Relaxed structures: F-43m AlSb(110) on P21/m HfSe3(001)

3 cells of AlSb(110) on 4 of HfSe3(001), with [1-1-2] along [010]; the film is strained by +0.7% and −1.4% in the plane and +0.4% along its normal. The learned potential PET-MAD placed the film on the substrate, for up to three pairs of terminations. DFT then relaxed up to 6 Å on each side of the interface, with the rest of the substrate held and the rest of the film rigid, and the same atoms of each slab alone.

The interface (33 Al, 24 Hf, 33 Sb and 72 Se atoms), relaxed in r2SCAN+rVV10:
162
Lattice="7.4461 0 0 0 10.7531 0 0 0 64" pbc="T T F"
Se 0.925 2.143 7.271
Se 4.648 2.143 7.271
Se 0.932 5.163 7.25
Se 4.656 5.163 7.25
Se 0.925 7.519 7.271
Se 4.648 7.519 7.271
Se 0.932 10.54 7.25
Se 4.656 10.54 7.25
Hf 2.79 0.96 8.872
Hf 6.513 0.96 8.872
Hf 2.79 6.336 8.872
Hf 6.513 6.336 8.872
Se 2.792 3.65 9.861
Se 6.516 3.65 9.861
Se 2.792 9.026 9.861
Se 6.516 9.026 9.861
Se 0.93 0.956 10.841
Se 4.653 0.956 10.841
Se 0.93 6.333 10.841
Se 4.653 6.333 10.841
Hf 0.931 3.645 11.829
Hf 4.654 3.645 11.829
Hf 0.931 9.022 11.829
Hf 4.654 9.022 11.829
Se 2.792 2.452 13.426
Se 6.515 2.452 13.426
Se 2.792 7.828 13.426
Se 6.515 7.828 13.426
Se 2.792 4.816 13.458
Se 6.515 4.816 13.458
Se 2.792 10.193 13.458
Se 6.515 10.193 13.458
Se 0.931 1.014 16.669
Se 4.654 1.014 16.669
Se 0.931 3.378 16.701
Se 4.654 3.378 16.701
Se 0.931 6.39 16.669
Se 4.654 6.39 16.669
Se 0.931 8.754 16.701
Se 4.654 8.754 16.701
Hf 2.792 2.184 18.299
Hf 6.515 2.184 18.299
Hf 2.792 7.561 18.299
Hf 6.515 7.561 18.299
Se 2.792 4.875 19.277
Se 6.515 4.875 19.277
Se 2.792 10.252 19.277
Se 6.515 10.252 19.277
Se 0.931 2.185 20.265
Se 4.654 2.185 20.265
Se 0.931 7.561 20.265
Se 4.654 7.561 20.265
Hf 0.931 4.876 21.244
Hf 4.654 4.876 21.244
Hf 0.931 10.253 21.244
Hf 4.654 10.253 21.244
Se 2.792 3.683 22.841
Se 6.515 3.683 22.841
Se 2.792 9.059 22.841
Se 6.515 9.059 22.841
Se 2.792 0.67 22.873
Se 6.515 0.67 22.873
Se 2.792 6.047 22.873
Se 6.515 6.047 22.873
Se 0.931 2.244 26.084
Se 4.654 2.244 26.084
Se 0.931 4.609 26.116
Se 4.654 4.609 26.116
Se 0.931 7.621 26.084
Se 4.654 7.621 26.084
Se 0.931 9.985 26.116
Se 4.654 9.985 26.116
Hf 2.792 3.415 27.714
Hf 6.515 3.415 27.714
Hf 2.792 8.792 27.714
Hf 6.515 8.792 27.714
Se 2.756 0.737 28.738
Se 2.751 6.085 28.677
Se 6.514 6.101 28.713
Se 6.492 0.702 28.76
Se 4.631 8.785 29.621
Se 0.934 3.406 29.715
Se 4.661 3.404 29.693
Se 0.913 8.774 29.65
Hf 4.589 6.171 30.61
Hf 0.915 0.573 30.739
Hf 4.594 0.608 30.722
Hf 0.938 6.151 30.696
Se 2.795 7.384 32.113
Se 6.477 1.966 32.203
Se 6.455 7.326 32.232
Se 6.403 9.806 32.156
Se 2.749 10.045 32.209
Se 2.747 1.923 32.317
Se 4.507 4.56 32.634
Se 0.581 4.696 32.807
Al 1.076 6.116 34.624
Al 3.387 2.35 34.685
Al 6.294 9.647 34.737
Sb 5.912 1.507 34.763
Sb 1.229 8.712 34.828
Sb 3.472 5 34.931
Sb 7.401 5.093 36.849
Sb 4.816 8.652 36.766
Sb 2.283 1.368 36.888
Al 7.317 2.46 36.874
Al 4.939 5.992 36.911
Al 2.303 9.462 37.024
Sb 6.044 1.463 39.011
Al 3.548 2.389 39.02
Sb 3.608 5.064 39.034
Al 6.023 9.531 38.996
Al 1.108 5.953 39.065
Sb 1.056 8.604 39.151
Sb 2.342 1.471 41.229
Al 7.292 2.379 41.229
Sb 7.306 5.056 41.229
Al 4.81 5.963 41.229
Sb 4.824 8.64 41.229
Al 2.328 9.548 41.229
Sb 6.065 1.471 43.418
Al 3.569 2.379 43.418
Sb 3.583 5.056 43.418
Al 1.087 5.963 43.418
Sb 1.101 8.64 43.418
Al 6.051 9.548 43.418
Sb 2.342 1.471 45.606
Al 7.292 2.379 45.606
Sb 7.306 5.056 45.606
Al 4.81 5.963 45.606
Sb 4.824 8.64 45.606
Al 2.328 9.548 45.606
Sb 6.065 1.471 47.795
Al 3.569 2.379 47.795
Sb 3.583 5.056 47.795
Al 1.087 5.963 47.795
Sb 1.101 8.64 47.795
Al 6.051 9.548 47.795
Sb 2.342 1.471 49.983
Al 7.292 2.379 49.983
Sb 7.306 5.056 49.983
Al 4.81 5.963 49.983
Sb 4.824 8.64 49.983
Al 2.328 9.548 49.983
Al 3.584 2.392 52.148
Al 1.102 5.977 52.148
Al 6.066 9.561 52.148
Sb 6.087 1.487 52.192
Sb 3.605 5.071 52.192
Sb 1.123 8.656 52.192
Sb 2.326 1.464 54.314
Sb 7.29 5.048 54.314
Sb 4.808 8.633 54.314
Al 7.268 2.367 54.452
Al 4.786 5.951 54.452
Al 2.304 9.536 54.452
Al 3.968 2.659 55.989
Al 1.486 6.244 55.989
Al 6.45 9.828 55.989
Sb 6.234 1.583 56.791
Sb 3.752 5.167 56.791
Sb 1.27 8.752 56.791

The strained slab of F-43m AlSb(110) alone (33 Al and 33 Sb atoms), relaxed in r2SCAN+rVV10:
66
Lattice="7.4461 0 0 0 10.7531 0 0 0 35.84" pbc="T T F"
Sb 6.122 1.544 6.736
Sb 3.641 5.13 6.739
Sb 1.158 8.713 6.741
Al 3.854 2.619 7.535
Al 1.373 6.202 7.535
Al 6.336 9.784 7.535
Al 7.154 2.333 9.072
Al 4.672 5.919 9.075
Al 2.189 9.504 9.077
Sb 2.214 1.43 9.214
Sb 7.176 5.012 9.214
Sb 4.694 8.599 9.213
Sb 5.965 1.463 11.334
Sb 3.484 5.046 11.335
Sb 1.001 8.63 11.335
Al 3.462 2.368 11.381
Al 0.981 5.951 11.381
Al 5.945 9.537 11.38
Sb 2.214 1.452 13.542
Al 7.165 2.36 13.542
Sb 7.178 5.037 13.542
Al 4.683 5.945 13.542
Sb 4.697 8.621 13.542
Al 2.201 9.529 13.542
Sb 5.938 1.452 15.73
Al 3.442 2.36 15.73
Sb 3.455 5.037 15.73
Al 0.96 5.945 15.73
Sb 0.973 8.621 15.73
Al 5.924 9.529 15.73
Sb 2.214 1.452 17.919
Al 7.165 2.36 17.919
Sb 7.178 5.037 17.919
Al 4.683 5.945 17.919
Sb 4.697 8.621 17.919
Al 2.201 9.529 17.919
Sb 5.938 1.452 20.107
Al 3.442 2.36 20.107
Sb 3.455 5.037 20.107
Al 0.96 5.945 20.107
Sb 0.973 8.621 20.107
Al 5.924 9.529 20.107
Sb 2.214 1.452 22.296
Al 7.165 2.36 22.296
Sb 7.178 5.037 22.296
Al 4.683 5.945 22.296
Sb 4.697 8.621 22.296
Al 2.201 9.529 22.296
Sb 5.96 1.468 24.505
Al 3.456 2.374 24.46
Sb 3.478 5.053 24.505
Al 0.974 5.958 24.46
Sb 0.996 8.637 24.505
Al 5.938 9.543 24.46
Sb 2.199 1.445 26.627
Sb 7.163 5.03 26.627
Sb 4.681 8.614 26.627
Al 7.141 2.348 26.764
Al 4.659 5.933 26.764
Al 2.177 9.517 26.764
Al 3.841 2.641 28.302
Al 1.359 6.225 28.302
Al 6.323 9.809 28.302
Sb 6.106 1.564 29.104
Sb 3.624 5.149 29.104
Sb 1.142 8.733 29.104
